Relaxed structures from a DFT study of these cases:
- off-center B on Rh's site in Rh (Fm-3m)
- interstitial B in Rh (Fm-3m)

They can include metastable forms and reference structures, such as a clean host or a free molecule. Learned potentials proposed many of the starting structures, and made any amorphous part.

A periodic cell (1 B and 216 Rh atoms), relaxed in r2SCAN:
217
Lattice="0 11.4064 11.4064 11.4064 0 11.4064 11.4064 11.4064 0" pbc="T T T"
Rh 7.604 7.604 0
B 1.901 1.901 1.901
Rh 5.716 3.819 1.901
Rh 3.819 5.716 1.901
Rh 11.389 9.493 1.901
Rh 9.493 11.389 1.901
Rh 5.716 1.901 3.819
Rh 3.822 3.822 3.822
Rh 1.901 5.716 3.819
Rh 5.71 5.71 3.805
Rh 9.506 5.703 3.802
Rh 7.604 7.604 3.802
Rh 5.703 9.506 3.802
Rh 9.499 9.499 3.805
Rh 13.307 9.493 3.819
Rh 11.387 11.387 3.822
Rh 9.493 13.307 3.819
Rh 13.307 13.307 3.929
Rh 3.819 1.901 5.716
Rh 1.901 3.819 5.716
Rh 5.71 3.805 5.71
Rh 9.506 3.802 5.703
Rh 3.805 5.71 5.71
Rh 7.605 5.704 5.704
Rh 11.407 5.703 5.703
Rh 5.704 7.605 5.704
Rh 9.504 7.603 5.704
Rh 3.802 9.506 5.703
Rh 7.603 9.504 5.704
Rh 11.403 9.499 5.71
Rh 5.703 11.407 5.703
Rh 9.499 11.403 5.71
Rh 13.307 11.389 5.716
Rh 11.389 13.307 5.716
Rh 7.604 0 7.604
Rh 7.604 3.802 7.604
Rh 5.704 5.704 7.605
Rh 9.504 5.704 7.603
Rh 0 7.604 7.604
Rh 3.802 7.604 7.604
Rh 7.604 7.604 7.604
Rh 11.407 7.604 7.604
Rh 15.208 7.604 7.604
Rh 5.704 9.504 7.603
Rh 9.504 9.504 7.605
Rh 13.307 9.505 7.608
Rh 17.111 9.504 7.605
Rh 7.604 11.407 7.604
Rh 11.404 11.404 7.611
Rh 15.21 11.404 7.611
Rh 9.505 13.307 7.608
Rh 13.307 13.307 7.609
Rh 17.11 13.307 7.608
Rh 7.604 15.208 7.604
Rh 11.404 15.21 7.611
Rh 15.21 15.21 7.611
Rh 9.504 17.111 7.605
Rh 13.307 17.11 7.608
Rh 11.389 1.901 9.493
Rh 5.703 3.802 9.506
Rh 9.499 3.805 9.499
Rh 13.307 3.819 9.493
Rh 3.802 5.703 9.506
Rh 7.603 5.704 9.504
Rh 11.403 5.71 9.499
Rh 5.704 7.603 9.504
Rh 9.504 7.605 9.504
Rh 13.307 7.608 9.505
Rh 17.111 7.605 9.504
Rh 3.805 9.499 9.499
Rh 7.605 9.504 9.504
Rh 11.407 9.506 9.506
Rh 15.208 9.506 9.506
Rh 19.01 9.504 9.504
Rh 1.901 11.389 9.493
Rh 5.71 11.403 9.499
Rh 9.506 11.407 9.506
Rh 13.307 11.407 9.507
Rh 17.109 11.407 9.506
Rh 3.819 13.307 9.493
Rh 7.608 13.307 9.505
Rh 11.407 13.307 9.507
Rh 15.208 13.307 9.507
Rh 19.007 13.307 9.505
Rh 9.506 15.208 9.506
Rh 13.307 15.208 9.507
Rh 7.605 17.111 9.504
Rh 11.407 17.109 9.506
Rh 9.504 19.01 9.504
Rh 13.307 19.007 9.505
Rh 9.493 1.901 11.389
Rh 11.387 3.822 11.387
Rh 5.703 5.703 11.407
Rh 9.499 5.71 11.403
Rh 13.307 5.716 11.389
Rh 7.604 7.604 11.407
Rh 11.404 7.611 11.404
Rh 15.21 7.611 11.404
Rh 1.901 9.493 11.389
Rh 5.71 9.499 11.403
Rh 9.506 9.506 11.407
Rh 13.307 9.507 11.407
Rh 17.109 9.506 11.407
Rh 3.822 11.387 11.387
Rh 7.611 11.404 11.404
Rh 11.407 11.407 11.407
Rh 15.208 11.407 11.407
Rh 19.004 11.404 11.404
Rh 5.716 13.307 11.389
Rh 9.507 13.307 11.407
Rh 13.307 13.307 11.407
Rh 17.108 13.307 11.407
Rh 7.611 15.21 11.404
Rh 11.407 15.208 11.407
Rh 15.208 15.208 11.407
Rh 19.004 15.21 11.404
Rh 9.506 17.109 11.407
Rh 13.307 17.108 11.407
Rh 11.404 19.004 11.404
Rh 15.21 19.004 11.404
Rh 9.493 3.819 13.307
Rh 13.307 3.929 13.307
Rh 11.389 5.716 13.307
Rh 9.505 7.608 13.307
Rh 13.307 7.609 13.307
Rh 17.11 7.608 13.307
Rh 3.819 9.493 13.307
Rh 7.608 9.505 13.307
Rh 11.407 9.507 13.307
Rh 15.208 9.507 13.307
Rh 19.007 9.505 13.307
Rh 5.716 11.389 13.307
Rh 9.507 11.407 13.307
Rh 13.307 11.407 13.307
Rh 17.108 11.407 13.307
Rh 3.929 13.307 13.307
Rh 7.609 13.307 13.307
Rh 11.407 13.307 13.307
Rh 15.208 13.307 13.307
Rh 19.006 13.307 13.307
Rh 22.686 13.307 13.307
Rh 9.507 15.208 13.307
Rh 13.307 15.208 13.307
Rh 17.108 15.208 13.307
Rh 7.608 17.11 13.307
Rh 11.407 17.108 13.307
Rh 15.208 17.108 13.307
Rh 19.007 17.11 13.307
Rh 9.505 19.007 13.307
Rh 13.307 19.006 13.307
Rh 17.11 19.007 13.307
Rh 13.307 22.686 13.307
Rh 7.604 7.604 15.208
Rh 11.404 7.611 15.21
Rh 15.21 7.611 15.21
Rh 9.506 9.506 15.208
Rh 13.307 9.507 15.208
Rh 7.611 11.404 15.21
Rh 11.407 11.407 15.208
Rh 15.208 11.407 15.208
Rh 19.004 11.404 15.21
Rh 9.507 13.307 15.208
Rh 13.307 13.307 15.208
Rh 17.108 13.307 15.208
Rh 7.611 15.21 15.21
Rh 11.407 15.208 15.208
Rh 15.208 15.208 15.208
Rh 19.004 15.21 15.21
Rh 22.793 15.228 15.228
Rh 13.307 17.108 15.208
Rh 17.109 17.109 15.208
Rh 20.905 17.116 15.211
Rh 11.404 19.004 15.21
Rh 15.21 19.004 15.21
Rh 17.116 20.905 15.211
Rh 15.228 22.793 15.228
Rh 9.504 7.605 17.111
Rh 13.307 7.608 17.11
Rh 7.605 9.504 17.111
Rh 11.407 9.506 17.109
Rh 9.506 11.407 17.109
Rh 13.307 11.407 17.108
Rh 7.608 13.307 17.11
Rh 11.407 13.307 17.108
Rh 15.208 13.307 17.108
Rh 19.007 13.307 17.11
Rh 13.307 15.208 17.108
Rh 17.109 15.208 17.109
Rh 20.905 15.211 17.116
Rh 15.208 17.109 17.109
Rh 19.01 17.111 17.111
Rh 22.81 17.116 17.116
Rh 13.307 19.007 17.11
Rh 17.111 19.01 17.111
Rh 15.211 20.905 17.116
Rh 17.116 22.81 17.116
Rh 9.504 9.504 19.01
Rh 13.307 9.505 19.007
Rh 11.404 11.404 19.004
Rh 15.21 11.404 19.004
Rh 9.505 13.307 19.007
Rh 13.307 13.307 19.006
Rh 17.11 13.307 19.007
Rh 11.404 15.21 19.004
Rh 15.21 15.21 19.004
Rh 13.307 17.11 19.007
Rh 17.111 17.111 19.01
Rh 19.011 19.011 19.011
Rh 17.116 15.211 20.905
Rh 15.211 17.116 20.905
Rh 22.81 20.905 20.905
Rh 20.905 22.81 20.905
Rh 13.307 13.307 22.686
Rh 15.228 15.228 22.793
Rh 17.116 17.116 22.81
Rh 20.905 20.905 22.81
Rh 22.793 22.793 22.793

A periodic cell (1 B and 215 Rh atoms), relaxed in r2SCAN:
216
Lattice="0 11.4064 11.4064 11.4064 0 11.4064 11.4064 11.4064 0" pbc="T T T"
Rh 5.715 5.715 0
Rh 7.607 7.605 0
Rh 3.801 1.902 1.903
Rh 1.913 3.812 1.913
Rh 3.805 5.705 1.903
Rh 7.605 5.702 1.903
Rh 5.701 7.603 1.904
Rh 9.505 7.607 1.901
Rh 7.606 9.502 1.902
Rh 9.517 11.379 1.889
Rh 11.406 13.274 1.955
Rh 3.802 -0.002 3.802
Rh 1.903 1.902 3.801
Rh 3.804 3.799 3.804
Rh 7.604 3.801 3.802
Rh 1.903 5.705 3.805
Rh 5.704 5.702 3.804
Rh 9.503 5.702 3.801
Rh 3.803 7.604 3.803
Rh 7.606 7.607 3.8
Rh 11.406 7.605 3.799
Rh 5.701 9.505 3.804
Rh 9.505 9.502 3.8
Rh 7.605 11.405 3.802
Rh 11.406 11.387 3.798
Rh 5.703 0.002 5.703
Rh 5.703 3.8 5.703
Rh 0 5.715 5.715
Rh 3.804 5.702 5.704
Rh 7.603 5.702 5.702
Rh 11.406 5.715 5.691
Rh 1.904 7.603 5.701
Rh 5.703 7.603 5.703
Rh 9.502 7.603 5.705
Rh 13.311 7.603 5.705
Rh 3.804 9.505 5.701
Rh 7.603 9.505 5.705
Rh 11.406 9.502 5.703
Rh 15.21 9.505 5.705
Rh 9.505 11.405 5.703
Rh 13.308 11.405 5.703
Rh 7.606 13.307 5.705
Rh 11.406 13.307 5.7
Rh 15.207 13.307 5.705
Rh 9.505 15.209 5.707
Rh 13.308 15.209 5.707
Rh 7.605 -0.002 7.605
Rh 9.503 1.902 7.605
Rh 3.802 3.801 7.604
Rh 7.603 3.799 7.603
Rh 11.406 3.825 7.589
Rh 1.903 5.702 7.605
Rh 5.702 5.702 7.603
Rh 9.504 5.705 7.601
Rh 0 7.605 7.607
Rh 3.8 7.607 7.606
Rh 7.603 7.604 7.603
Rh 11.406 7.604 7.608
Rh 15.209 7.604 7.603
Rh 1.902 9.502 7.606
Rh 5.705 9.505 7.603
Rh 9.506 9.505 7.604
Rh 13.307 9.505 7.604
Rh 17.108 9.505 7.603
Rh 3.802 11.405 7.605
Rh 7.606 11.407 7.606
Rh 11.406 11.406 7.604
Rh 15.207 11.407 7.606
Rh 5.705 13.307 7.606
Rh 9.507 13.307 7.604
Rh 13.306 13.307 7.604
Rh 17.108 13.307 7.606
Rh 7.604 15.207 7.604
Rh 11.406 15.207 7.606
Rh 9.503 17.108 7.605
Rh 7.605 1.902 9.503
Rh 9.493 3.812 9.493
Rh 3.801 5.702 9.503
Rh 7.601 5.705 9.504
Rh 11.406 5.694 9.507
Rh 1.901 7.607 9.505
Rh 5.705 7.603 9.502
Rh 9.506 7.604 9.506
Rh 13.307 7.604 9.506
Rh 17.108 7.603 9.502
Rh 3.8 9.502 9.505
Rh 7.604 9.505 9.506
Rh 11.406 9.505 9.505
Rh 15.208 9.505 9.506
Rh 1.889 11.379 9.517
Rh 5.703 11.405 9.505
Rh 9.505 11.406 9.505
Rh 13.307 11.406 9.505
Rh 17.11 11.405 9.505
Rh 7.604 13.307 9.507
Rh 11.406 13.307 9.506
Rh 15.208 13.307 9.507
Rh 5.707 15.209 9.505
Rh 9.506 15.208 9.506
Rh 13.307 15.208 9.506
Rh 17.106 15.209 9.505
Rh 7.605 17.108 9.503
Rh 11.406 17.112 9.506
Rh 11.406 20.928 9.532
B 11.406 1.316 11.406
Rh 7.589 3.825 11.406
Rh 11.406 3.8 11.406
Rh 15.224 3.825 11.406
Rh 5.691 5.715 11.406
Rh 9.507 5.694 11.406
Rh 13.306 5.694 11.406
Rh 3.799 7.605 11.406
Rh 7.608 7.604 11.406
Rh 11.406 7.603 11.406
Rh 15.205 7.604 11.406
Rh 5.703 9.502 11.406
Rh 9.505 9.505 11.406
Rh 13.307 9.505 11.406
Rh 17.11 9.502 11.406
Rh 3.798 11.387 11.406
Rh 7.604 11.406 11.406
Rh 11.406 11.406 11.406
Rh 15.209 11.406 11.406
Rh 19.015 11.387 11.406
Rh 1.955 13.274 11.406
Rh 5.7 13.307 11.406
Rh 9.506 13.307 11.406
Rh 13.307 13.307 11.406
Rh 17.113 13.307 11.406
Rh 20.858 13.274 11.406
Rh 7.606 15.207 11.406
Rh 11.406 15.209 11.406
Rh 15.206 15.207 11.406
Rh 9.506 17.112 11.406
Rh 13.307 17.112 11.406
Rh 11.406 19.023 11.406
Rh 9.532 20.928 11.406
Rh 13.281 20.928 11.406
Rh 11.406 5.694 13.306
Rh 5.705 7.603 13.311
Rh 9.506 7.604 13.307
Rh 13.307 7.604 13.307
Rh 7.604 9.505 13.307
Rh 11.406 9.505 13.307
Rh 15.208 9.505 13.307
Rh 5.703 11.405 13.308
Rh 9.505 11.406 13.307
Rh 13.307 11.406 13.307
Rh 17.11 11.405 13.308
Rh 7.604 13.307 13.306
Rh 11.406 13.307 13.307
Rh 15.208 13.307 13.306
Rh 19.012 13.308 13.31
Rh 5.707 15.209 13.308
Rh 9.506 15.208 13.307
Rh 13.307 15.208 13.307
Rh 17.106 15.209 13.308
Rh 20.9 15.218 13.319
Rh 11.406 17.112 13.307
Rh 15.208 17.108 13.31
Rh 19.008 17.112 13.309
Rh 13.308 19.013 13.308
Rh 11.406 20.928 13.281
Rh 15.206 20.908 13.308
Rh 13.296 22.786 13.296
Rh 11.406 3.825 15.224
Rh 7.603 7.604 15.209
Rh 11.406 7.604 15.205
Rh 5.705 9.505 15.21
Rh 9.506 9.505 15.208
Rh 13.307 9.505 15.208
Rh 7.606 11.407 15.207
Rh 11.406 11.406 15.209
Rh 15.207 11.407 15.207
Rh 5.705 13.307 15.207
Rh 9.507 13.307 15.208
Rh 13.306 13.307 15.208
Rh 17.108 13.307 15.207
Rh 20.909 13.308 15.207
Rh 11.406 15.207 15.206
Rh 15.209 15.207 15.209
Rh 19.009 15.205 15.21
Rh 13.31 17.108 15.208
Rh 17.109 17.109 15.21
Rh 20.91 17.112 15.211
Rh 15.207 19.013 15.207
Rh 13.308 20.908 15.206
Rh 9.502 7.603 17.108
Rh 7.603 9.505 17.108
Rh 11.406 9.502 17.11
Rh 9.505 11.405 17.11
Rh 13.308 11.405 17.11
Rh 17.11 11.409 17.11
Rh 7.606 13.307 17.108
Rh 11.406 13.307 17.113
Rh 15.207 13.307 17.108
Rh 9.505 15.209 17.106
Rh 13.308 15.209 17.106
Rh 17.11 15.207 17.11
Rh 15.21 17.109 17.109
Rh 19.009 17.109 17.111
Rh 17.11 19.01 17.11
Rh 11.406 11.387 19.015
Rh 13.31 13.308 19.012
Rh 15.21 15.205 19.009
Rh 13.309 17.112 19.008
Rh 17.111 17.109 19.009
Rh 19.013 19.013 19.013
Rh 20.911 20.908 19.013
Rh 11.406 13.274 20.858
Rh 15.207 13.308 20.909
Rh 13.319 15.218 20.9
Rh 15.211 17.112 20.91
Rh 20.912 19.013 20.912
Rh 19.013 20.908 20.911
Rh 20.924 22.786 20.924
